Relaxed surfaces of SnHg2S4 (I-4)

Miller indices refer to the conventional cell with roughly a = 5.6 Å, c = 10.9 Å. A slab's termination, or an adsorbate's site, needn't be the most stable one. Unless it was free, the lattice is the bulk crystal's, which may come from another functional.

A (001) slab (12 Hg, 24 S and 6 Sn atoms), relaxed in r2SCAN+rVV10 with the first 24 atoms held:
42
Lattice="7.9114 0 0 0 7.9114 0 0 0 31.0815" pbc="T T F"
S 2.075 0.228 11.437
S 1.881 3.728 11.437
S 6.031 4.184 11.437
S 5.836 7.683 11.437
Hg 5.934 1.978 12.741
Hg 1.978 5.934 12.741
S 0.228 1.881 14.044
S 3.728 2.075 14.044
S 4.184 5.836 14.044
S 7.683 6.031 14.044
Sn 0 0 15.541
Hg 3.956 0 15.541
Hg 0 3.956 15.541
Sn 3.956 3.956 15.541
S 6.031 0.228 17.037
S 5.836 3.728 17.037
S 2.075 4.184 17.037
S 1.881 7.683 17.037
Hg 1.978 1.978 18.341
Hg 5.934 5.934 18.341
S 4.184 1.881 19.645
S 7.683 2.075 19.645
S 0.228 5.836 19.645
S 3.728 6.031 19.645
Hg 5.934 5.934 8.187
S 4.024 1.817 8.326
S 7.843 2.138 8.326
S 0.329 5.856 8.463
S 3.627 6.011 8.463
Sn 3.923 0.094 9.92
Sn 0.033 3.862 9.92
Hg 7.886 0.318 9.976
Hg 3.981 3.638 9.976
Hg 0.319 0.026 21.105
Hg 3.636 3.93 21.105
Sn 0.091 3.989 21.162
Sn 3.865 7.878 21.162
S 6.01 4.285 22.62
S 5.857 7.582 22.62
S 2.14 0.068 22.755
S 1.816 3.887 22.755
Hg 5.934 1.978 22.897

A (100) slab (16 Hg, 32 S and 8 Sn atoms), relaxed in r2SCAN+rVV10 with the first 22 atoms held:
56
Lattice="5.5942 0 0 0 22.402 0 0 0 25.4683" pbc="T T F"
S 1.306 4.104 11.106
S 1.306 15.305 11.106
S 4.426 1.496 11.243
S 4.426 12.697 11.243
S 3.966 7.097 11.428
S 3.966 18.298 11.428
S 1.491 9.705 11.566
S 1.491 20.906 11.566
Sn 0 0 12.734
Hg 2.797 2.8 12.734
Hg 0 5.601 12.734
Sn 0 11.201 12.734
Hg 2.797 14.001 12.734
Hg 0 16.802 12.734
S 4.103 9.705 13.903
S 4.103 20.906 13.903
S 1.628 7.097 14.04
S 1.628 18.298 14.04
S 1.169 1.496 14.225
S 1.169 12.697 14.225
S 4.288 4.104 14.363
S 4.288 15.305 14.363
S 4.627 8.761 7.689
Hg 2.931 10.344 7.884
S 1.235 11.948 7.983
Hg 0.185 5.237 8.127
S 4.299 21.768 8.126
S 1.963 6.745 8.162
S 1.633 1.734 8.268
S 3.919 3.805 8.349
Hg 2.735 13.673 8.41
S 1.792 18.399 8.363
S 4.273 15.444 8.585
Sn 5.011 1.508 8.853
Hg 2.306 21.953 9.574
Hg 0.113 9.281 9.706
Sn 2.799 16.807 9.866
Hg 0.109 18.986 9.924
Sn 2.891 5.555 10.04
Sn 2.703 16.756 15.428
Hg 5.485 7.785 15.544
Sn 2.795 5.606 15.602
Hg 5.481 20.482 15.762
Hg 3.288 10.752 15.895
Sn 0.583 12.709 16.615
S 1.321 4.243 16.883
Hg 2.859 2.472 17.059
S 3.802 7.198 17.105
S 1.675 15.006 17.119
S 3.961 12.935 17.201
S 1.295 10.567 17.342
Hg 5.409 16.438 17.342
S 3.632 17.946 17.306
S 4.359 0.747 17.485
Hg 2.663 21.545 17.584
S 0.967 19.962 17.78

A (001) slab (6 Hg, 12 S and 3 Sn atoms), relaxed in r2SCAN+rVV10 with the first 10 atoms held:
21
Lattice="5.5942 0 0 0 5.5942 0 0 0 29.7777" pbc="T T F"
S 1.306 1.628 11.437
S 4.288 3.966 11.437
Hg 2.797 0 12.741
S 4.426 1.491 14.044
S 1.169 4.103 14.044
Sn 0 0 15.541
Hg 2.797 2.797 15.541
S 1.491 1.169 17.037
S 4.103 4.426 17.037
Hg 0 2.797 18.341
Hg 0 2.797 7.854
S 3.759 1.099 8.431
S 1.835 4.495 8.431
Sn 2.797 2.797 9.95
Hg 0 0 10.036
S 3.94 1.286 19.493
S 1.654 4.308 19.493
Sn 2.797 2.797 21.032
Hg 0 0 21.105
S 1.267 1.662 22.476
S 4.327 3.932 22.476

A (001) slab (6 Hg, 12 S and 3 Sn atoms), relaxed in r2SCAN+rVV10 with the first 10 atoms held:
21
Lattice="5.5942 0 0 0 5.5942 0 0 0 29.7777" pbc="T T F"
S 1.306 1.628 11.437
S 4.288 3.966 11.437
Hg 2.797 0 12.741
S 4.426 1.491 14.044
S 1.169 4.103 14.044
Sn 0 0 15.541
Hg 2.797 2.797 15.541
S 1.491 1.169 17.037
S 4.103 4.426 17.037
Hg 0 2.797 18.341
Hg 0 2.797 7.634
S 3.789 1.14 8.44
S 1.805 4.455 8.44
Sn 2.797 2.797 9.949
Hg 0 0 10.003
S 3.934 1.279 19.517
S 1.66 4.315 19.517
Sn 2.797 2.797 21.047
Hg 0 0 21.098
S 1.211 1.716 22.488
S 4.383 3.878 22.488

A (101) slab (6 Hg, 12 S and 3 Sn atoms), relaxed in r2SCAN+rVV10 with the first 9 atoms held:
21
Lattice="5.5942 0 0 -2.7971 6.2601 0 0 0 28.7945" pbc="T T F"
S -1.628 4.433 11.645
Hg 0 2.511 12.145
S 4.288 0.444 12.933
S 1.628 3.266 13.982
Sn 2.797 1.261 14.647
S -1.491 5.66 15.024
Hg 0 3.766 15.898
S 3.966 1.934 16.65
Hg 0 0.011 17.149
S 3.772 3.145 7.547
Hg -0.063 4.58 8.008
S 1.63 5.864 8.989
Sn 2.771 3.775 9.674
S 1.215 1.93 9.892
Hg 2.667 0.226 11.096
S 1.476 4.22 17.838
S 1.638 0.772 18.938
Sn -0.026 4.988 19.664
S 3.969 3.306 20.068
Hg -0.524 1.213 20.438
S 1.445 5.442 21.468

A (116) slab (14 Hg, 28 S and 7 Sn atoms), relaxed in r2SCAN+rVV10 with the first 22 atoms held:
49
Lattice="7.9114 0 0 0 13.1222 0 0 0 26.6485" pbc="T T F"
S 6.031 11.503 10.754
S 1.881 11.09 10.949
S 7.683 4.905 10.984
S 4.184 4.73 11.067
Hg 1.978 5.374 12.205
Sn 0 11.935 12.205
Hg 3.956 11.935 12.205
S 2.075 7.925 12.442
S 5.836 7.513 12.637
S 3.728 1.328 12.673
S 0.228 1.153 12.755
Hg 5.934 1.797 13.893
Hg 0 8.358 13.893
Sn 3.956 8.358 13.893
S 6.031 4.348 14.131
S 1.881 3.936 14.325
S 4.184 10.697 14.444
S 7.683 10.873 14.361
Sn 0 4.781 15.581
Hg 3.956 4.781 15.581
Hg 1.978 11.342 15.581
S 2.075 0.771 15.819
S 6.156 5.849 7.325
S 2.138 5.351 7.763
Hg 5.756 3.72 8.107
Hg 3.221 7.371 8.351
S 4.065 9.46 8.83
S 2.012 2.104 8.942
Sn 0.142 6.119 8.852
S 5.694 1.595 9.172
S 0.308 8.353 9.534
Hg 1.927 13.003 9.618
Hg 5.847 8.7 10.279
Sn 3.864 2.503 10.58
Hg 7.726 2.476 10.673
S 3.775 7.297 16.041
S 5.943 0.337 16.142
S 0.242 7.186 16.134
Hg 6.109 8.217 16.937
Sn 3.985 1.343 17.272
Hg 0.396 1.733 17.547
S 0.757 10.348 17.684
S 3.983 3.605 17.807
S 7.77 4.057 17.814
Sn 6.61 11.793 18.039
S 5.025 10.028 18.132
Hg 2.252 11.843 18.814
S 4.107 0.078 19.351
S 7.706 0.197 19.498

A (110) slab (16 Hg, 32 S and 8 Sn atoms), relaxed in r2SCAN+rVV10 with the first 22 atoms held:
56
Lattice="6.8566 0 0 -2.2717 12.9241 0 0 0 30.1998" pbc="T T F"
S 4.6 5.789 12.943
S 0.036 12.251 12.943
Sn 0 0 13.171
Hg 4.575 3.231 13.171
Sn 2.292 6.462 13.171
Hg 0.01 9.693 13.171
S 0.137 2.4 13.399
S 2.43 8.862 13.399
Hg 3.428 0 15.148
S 1.202 5.412 15.051
Hg -1.136 6.462 15.148
S 3.494 11.874 15.051
S 3.221 2.554 15.246
S -1.344 9.016 15.246
S 0.025 2.558 16.898
S 2.318 9.02 16.898
Hg 0 0 17.126
Sn 4.575 3.231 17.126
Hg 2.292 6.462 17.126
Sn 0.01 9.693 17.126
S 4.712 5.631 17.354
S 0.148 12.093 17.354
S 4.556 11.491 7.107
S 3.698 1.549 7.273
S 5.136 9.556 7.483
Hg 2.404 12.264 8.041
S 4.608 5.309 8.413
S 0.213 2.645 8.898
Sn 4.611 2.954 8.943
Hg 0.923 0.314 8.997
S 2.147 8.719 9.005
Sn -0.084 9.576 9.348
Hg 2.746 6.05 9.637
S 0.525 11.865 9.745
S 3.59 2.225 11.039
Hg 3.32 9.75 11.069
S 3.568 12.273 11.101
Hg 1.188 3.114 11.231
S -1.209 8.554 11.209
S 0.966 5.759 11.261
S 3.093 2.121 18.664
Hg 3.408 9.723 19.069
S 0.794 5.829 19.157
S -0.877 8.844 19.216
Hg 0.791 3.27 19.341
S 3.802 12.199 19.429
Hg 4.459 1.307 20.522
Hg 0.352 10.499 20.533
S 3.803 4.865 20.931
Sn 2.077 6.534 21.108
S 2.582 8.876 21.286
S -0.247 2.257 21.399
S 0.579 12.558 21.727
Sn -2.019 12.683 21.799
Hg 5.696 5.593 22.038
S 0.799 6.196 23.122
